Relaxed structures: P4/mmm NbRu(110) on Pnma Cr3C(010)

3 cells of NbRu(110) on 2 of Cr3C(010), with [1-10] along [001]; the film is strained by +4.0% and +1.7% in the plane and −5.1% along its normal. The learned potential PET-MAD placed the film on the substrate, for up to three pairs of terminations. DFT then relaxed up to 6 Å on each side of the interface, with the rest of the substrate held and the rest of the film rigid, and the same atoms of each slab alone.

The interface (16 C, 48 Cr, 18 Nb and 18 Ru atoms), relaxed in r2SCAN+rVV10:
100
Lattice="4.4699 0 0 0 10.374 0 0 0 38.4" pbc="T T F"
C 2.045 0.692 7.293
Cr 2.881 2.507 7.267
C 0.187 3.287 7.292
Cr 3.821 5.1 7.264
C 2.045 5.879 7.293
Cr 2.881 7.694 7.267
C 0.187 8.474 7.292
Cr 3.821 10.287 7.264
Cr 0.685 1.655 8.282
Cr 1.547 4.248 8.28
Cr 0.685 6.843 8.282
Cr 1.547 9.435 8.28
Cr 2.948 0.909 9.16
Cr 3.759 3.505 9.162
Cr 2.948 6.096 9.16
Cr 3.759 8.692 9.162
Cr 0.708 0.158 10.36
C 4.179 1.926 10.396
Cr 1.528 2.753 10.359
C 2.529 4.521 10.398
Cr 0.708 5.345 10.36
C 4.179 7.113 10.396
Cr 1.528 7.94 10.359
C 2.529 9.708 10.398
Cr 2.949 0.904 11.666
Cr 3.756 3.497 11.666
Cr 2.949 6.091 11.666
Cr 3.756 8.684 11.666
Cr 0.714 1.69 12.392
Cr 1.521 4.283 12.392
Cr 0.714 6.877 12.392
Cr 1.521 9.47 12.392
C 1.917 0.654 13.668
Cr 2.924 2.464 13.668
C 0.318 3.247 13.668
Cr 3.781 5.058 13.668
C 1.917 5.841 13.668
Cr 2.924 7.651 13.668
C 0.318 8.434 13.668
Cr 3.781 10.245 13.668
Cr 0.711 1.671 14.942
Cr 1.523 4.274 14.917
Cr 0.716 6.9 14.925
Cr 1.53 9.459 14.95
Cr 2.934 6.137 15.648
Cr 3.774 3.49 15.662
Cr 3.742 8.713 15.749
Cr 2.958 0.904 15.754
C 2.524 4.511 16.821
Cr 0.696 5.339 16.887
C 4.197 7.137 16.908
Cr 0.698 0.193 16.969
C 4.126 1.986 17.003
Cr 1.559 2.72 16.956
C 2.534 9.714 17.009
Cr 1.496 7.948 17.051
Cr 2.865 6.128 18.002
Cr 3.805 3.641 18.203
Cr 3.027 0.865 18.333
Cr 3.67 8.631 18.371
Cr 1.691 4.235 18.8
Cr 1.355 9.649 18.917
Cr 0.667 1.8 19.03
Cr 0.465 6.642 18.985
Nb 2.697 2.504 20.495
Nb 2.693 6.152 20.495
Ru 0.314 4.244 20.749
Ru 0.406 7.999 20.927
Ru 0.373 0.608 20.972
Nb 2.678 9.477 21.096
Nb 0.409 6.008 22.619
Nb 0.409 2.611 22.671
Ru 2.582 4.3 22.799
Ru 2.617 1.113 22.917
Ru 2.637 7.493 22.919
Nb 0.399 9.482 23.213
Nb 2.636 2.636 24.922
Ru 0.389 4.295 24.912
Nb 2.635 5.949 24.909
Ru 0.396 7.429 24.945
Nb 2.632 9.481 24.872
Ru 0.393 1.147 24.965
Ru 2.633 0.834 27.029
Nb 0.396 2.597 27.038
Ru 2.633 4.292 27.029
Nb 0.396 6.055 27.038
Ru 2.633 7.75 27.029
Nb 0.396 9.513 27.038
Ru 0.401 0.872 29.103
Ru 0.401 4.33 29.103
Ru 0.401 7.788 29.103
Nb 2.632 2.535 29.168
Nb 2.632 5.993 29.168
Nb 2.632 9.451 29.168
Ru 2.647 0.757 31.065
Ru 2.647 4.215 31.065
Ru 2.647 7.673 31.065
Nb 0.395 2.828 31.201
Nb 0.395 6.286 31.201
Nb 0.395 9.744 31.201

The strained slab of P4/mmm NbRu(110) alone (18 Nb and 18 Ru atoms), relaxed in r2SCAN+rVV10:
36
Lattice="4.4699 0 0 0 10.374 0 0 0 24" pbc="T T F"
Nb 2.655 2.447 6.692
Nb 2.656 9.585 6.765
Ru 0.368 3.949 6.935
Ru 0.418 0.786 6.975
Ru 0.41 8.08 7.044
Nb 2.676 6.232 7.149
Nb 0.415 6.013 8.748
Ru 2.65 0.877 8.914
Nb 0.416 2.541 8.864
Ru 2.646 4 8.864
Ru 2.653 8.079 8.945
Nb 0.423 9.563 9.1
Nb 2.645 6.039 10.699
Nb 2.653 2.606 11.046
Ru 0.416 4.299 10.985
Ru 0.414 7.565 11.045
Ru 0.418 1.05 11.062
Nb 2.657 9.511 11.165
Ru 2.65 0.853 13.088
Nb 0.414 2.617 13.097
Ru 2.65 4.311 13.088
Nb 0.414 6.075 13.097
Ru 2.65 7.769 13.088
Nb 0.414 9.533 13.097
Ru 0.418 0.892 15.162
Nb 2.649 2.555 15.227
Ru 0.418 4.35 15.162
Nb 2.649 6.013 15.227
Ru 0.418 7.808 15.162
Nb 2.649 9.471 15.227
Ru 2.664 0.777 17.124
Ru 2.664 4.235 17.124
Ru 2.664 7.693 17.124
Nb 0.413 2.847 17.259
Nb 0.413 6.305 17.259
Nb 0.413 9.763 17.259

The interface (16 C, 48 Cr, 18 Nb and 18 Ru atoms), relaxed in r2SCAN+rVV10:
100
Lattice="4.4699 0 0 0 10.374 0 0 0 38.4" pbc="T T F"
Cr 0.607 1.56 7.143
Cr 1.627 4.159 7.141
Cr 0.607 6.747 7.143
Cr 1.627 9.346 7.141
Cr 2.929 2.429 8.046
Cr 3.774 5.018 8.046
Cr 2.929 7.616 8.046
Cr 3.774 10.205 8.046
C 2.006 0.665 8.156
C 0.232 3.258 8.154
C 2.006 5.852 8.156
C 0.232 8.445 8.154
Cr 0.675 1.634 9.359
Cr 1.555 4.229 9.362
Cr 0.675 6.821 9.359
Cr 1.555 9.416 9.362
Cr 2.907 0.919 10.128
Cr 3.799 3.512 10.128
Cr 2.907 6.106 10.128
Cr 3.799 8.699 10.128
Cr 0.688 0.158 11.412
C 4.151 1.942 11.387
Cr 1.546 2.751 11.413
C 2.557 4.535 11.389
Cr 0.688 5.345 11.412
C 4.151 7.129 11.387
Cr 1.546 7.938 11.413
C 2.557 9.722 11.389
Cr 2.949 0.904 12.677
Cr 3.756 3.497 12.677
Cr 2.949 6.091 12.677
Cr 3.756 8.684 12.677
Cr 0.714 1.69 13.403
Cr 1.521 4.283 13.403
Cr 0.714 6.877 13.403
Cr 1.521 9.47 13.403
C 1.91 0.65 14.684
Cr 2.92 2.46 14.671
C 0.317 3.247 14.671
Cr 3.794 5.062 14.673
C 1.908 5.842 14.677
Cr 2.918 7.65 14.67
C 0.326 8.428 14.68
Cr 3.78 10.232 14.676
Cr 1.545 4.268 15.935
Cr 0.72 1.693 15.974
Cr 0.719 6.888 15.984
Cr 1.5 9.475 15.98
Cr 2.964 0.939 16.661
Cr 3.787 3.492 16.661
Cr 2.926 6.121 16.658
Cr 3.725 8.676 16.662
C 2.541 4.509 17.811
C 2.485 9.727 17.826
C 4.17 7.082 17.941
C 4.186 1.963 17.981
Cr 1.567 2.758 18.005
Cr 0.746 5.323 18.033
Cr 0.681 0.16 18.098
Cr 1.449 7.97 18.168
Cr 2.753 0.94 19.091
Cr 3.9 3.705 19.139
Cr 2.798 6.087 19.1
Cr 3.626 8.671 19.099
Nb 0.384 1.75 20.356
Nb 0.393 6.076 20.501
Ru 1.947 3.81 20.595
Ru 2.544 7.617 21.049
Ru 2.591 0.184 21.186
Nb 0.395 9.133 21.23
Nb 2.465 2.326 22.64
Nb 2.475 5.571 22.589
Ru 0.134 3.936 22.786
Ru 0.282 0.766 22.984
Ru 0.258 7.113 22.994
Nb 2.541 9.069 23.344
Nb 0.234 2.271 24.94
Ru 2.455 3.915 24.93
Nb 0.236 5.534 24.932
Ru 2.49 0.788 24.999
Ru 2.481 7.004 24.974
Nb 0.274 9.097 24.956
Ru 0.238 0.447 27.066
Nb 2.472 2.21 27.075
Ru 0.238 3.905 27.066
Nb 2.472 5.668 27.075
Ru 0.238 7.363 27.066
Nb 2.472 9.126 27.075
Ru 2.476 0.485 29.139
Ru 2.476 3.943 29.139
Ru 2.476 7.401 29.139
Nb 0.237 2.148 29.204
Nb 0.237 5.606 29.204
Nb 0.237 9.064 29.204
Ru 0.252 0.37 31.101
Ru 0.252 3.828 31.101
Ru 0.252 7.286 31.101
Nb 2.471 2.441 31.236
Nb 2.471 5.899 31.236
Nb 2.471 9.357 31.236

The interface (16 C, 48 Cr, 18 Nb and 18 Ru atoms), relaxed in r2SCAN+rVV10:
100
Lattice="4.4699 0 0 0 10.374 0 0 0 38.4" pbc="T T F"
Cr 3.223 0.698 7.26
Cr 3.509 3.299 7.268
Cr 3.223 5.885 7.26
Cr 3.509 8.486 7.268
Cr 0.787 1.71 7.806
Cr 1.456 4.321 7.803
Cr 0.787 6.897 7.806
Cr 1.456 9.508 7.803
C 1.888 0.623 9.111
Cr 2.919 2.415 9.061
C 0.357 3.216 9.102
Cr 3.786 5.006 9.066
C 1.888 5.81 9.111
Cr 2.919 7.602 9.061
C 0.357 8.403 9.102
Cr 3.786 10.193 9.066
Cr 0.662 1.644 10.337
Cr 1.573 4.236 10.34
Cr 0.662 6.831 10.337
Cr 1.573 9.423 10.34
Cr 2.909 0.917 11.129
Cr 3.798 3.51 11.132
Cr 2.909 6.104 11.129
Cr 3.798 8.697 11.132
Cr 0.689 0.129 12.366
C 4.152 1.94 12.366
Cr 1.546 2.723 12.366
C 2.553 4.533 12.366
Cr 0.689 5.316 12.366
C 4.152 7.127 12.366
Cr 1.546 7.91 12.366
C 2.553 9.72 12.366
Cr 2.949 0.904 13.642
Cr 3.756 3.497 13.642
Cr 2.949 6.091 13.642
Cr 3.756 8.684 13.642
Cr 0.718 1.682 14.371
Cr 1.518 4.264 14.355
Cr 0.699 6.863 14.354
Cr 1.521 9.46 14.372
C 0.286 3.248 15.646
C 1.926 5.833 15.617
C 0.325 8.407 15.646
Cr 3.776 10.21 15.634
C 1.929 0.648 15.655
Cr 2.927 2.456 15.694
Cr 3.766 5.053 15.689
Cr 2.913 7.637 15.672
Cr 0.71 1.676 16.908
Cr 1.547 4.267 16.854
Cr 0.673 6.801 16.859
Cr 1.508 9.46 16.915
Cr 2.987 0.858 17.688
Cr 3.702 8.68 17.684
Cr 3.874 3.583 17.779
Cr 2.883 6.129 17.808
Cr 1.806 2.595 18.728
C 2.396 4.458 18.664
C 4.269 7.053 18.669
C 4.226 1.959 18.832
Cr 1.388 8.056 18.892
C 2.528 9.692 18.939
Cr 0.649 0.142 18.952
Cr 0.735 5.376 19.081
Nb 3.442 8.06 20.484
Nb 3.107 0.891 20.55
Nb 3.151 4.689 20.678
Ru 0.659 2.664 20.781
Ru 1.159 6.589 21.116
Ru 1.144 9.482 21.116
Nb 0.974 4.525 22.633
Nb 0.923 1.077 22.744
Ru 3.042 2.645 22.809
Ru 3.308 6.465 22.932
Ru 3.288 9.756 22.975
Nb 1.043 8.049 23.246
Nb 3.187 4.559 24.707
Nb 3.175 1.138 24.922
Ru 0.911 2.82 24.937
Ru 0.991 5.998 24.994
Ru 0.976 10 25.041
Nb 3.232 8.012 25.144
Nb 0.942 1.132 27.066
Ru 3.178 2.827 27.057
Nb 0.942 4.59 27.066
Ru 3.178 6.285 27.057
Nb 0.942 8.048 27.066
Ru 3.178 9.743 27.057
Ru 0.947 2.865 29.13
Ru 0.947 6.323 29.13
Ru 0.947 9.781 29.13
Nb 3.177 1.07 29.195
Nb 3.177 4.528 29.195
Nb 3.177 7.986 29.195
Ru 3.192 2.75 31.092
Ru 3.192 6.208 31.092
Ru 3.192 9.666 31.092
Nb 0.941 1.363 31.228
Nb 0.941 4.821 31.228
Nb 0.941 8.279 31.228

The slab of Pnma Cr3C(010) alone (16 C and 48 Cr atoms), relaxed in r2SCAN+rVV10:
64
Lattice="4.4699 0 0 0 10.374 0 0 0 25.6" pbc="T T F"
Cr 3.223 0.698 7.038
Cr 3.509 3.299 7.047
Cr 3.223 5.885 7.038
Cr 3.509 8.486 7.047
Cr 0.787 1.71 7.584
Cr 1.456 4.321 7.581
Cr 0.787 6.897 7.584
Cr 1.456 9.508 7.581
Cr 2.919 2.415 8.839
Cr 3.786 5.006 8.844
Cr 2.919 7.602 8.839
Cr 3.786 10.193 8.844
C 1.888 0.623 8.89
C 0.357 3.216 8.88
C 1.888 5.81 8.89
C 0.357 8.403 8.88
Cr 0.662 1.644 10.115
Cr 1.573 4.236 10.118
Cr 0.662 6.831 10.115
Cr 1.573 9.423 10.118
Cr 2.909 0.917 10.907
Cr 3.798 3.51 10.91
Cr 2.909 6.104 10.907
Cr 3.798 8.697 10.91
Cr 0.689 0.129 12.144
C 4.152 1.94 12.144
Cr 1.546 2.723 12.144
C 2.553 4.533 12.144
Cr 0.689 5.316 12.144
C 4.152 7.127 12.144
Cr 1.546 7.91 12.144
C 2.553 9.72 12.144
Cr 2.949 0.904 13.42
Cr 3.756 3.497 13.42
Cr 2.949 6.091 13.42
Cr 3.756 8.684 13.42
Cr 0.717 1.685 14.133
Cr 1.518 4.279 14.133
Cr 0.717 6.872 14.133
Cr 1.518 9.466 14.133
C 1.937 0.652 15.397
C 0.298 3.246 15.396
C 1.937 5.839 15.397
C 0.298 8.433 15.396
Cr 2.926 2.467 15.456
Cr 3.779 5.061 15.456
Cr 2.926 7.654 15.456
Cr 3.779 10.248 15.456
Cr 0.743 1.676 16.666
Cr 1.492 4.269 16.666
Cr 0.743 6.863 16.666
Cr 1.492 9.456 16.666
Cr 2.951 0.909 17.529
Cr 3.753 3.502 17.529
Cr 2.951 6.096 17.529
Cr 3.753 8.69 17.529
C 4.277 1.91 18.535
C 2.427 4.504 18.535
C 4.277 7.097 18.535
C 2.427 9.691 18.535
Cr 0.654 0.115 18.573
Cr 1.579 2.709 18.573
Cr 0.654 5.302 18.573
Cr 1.579 7.896 18.573
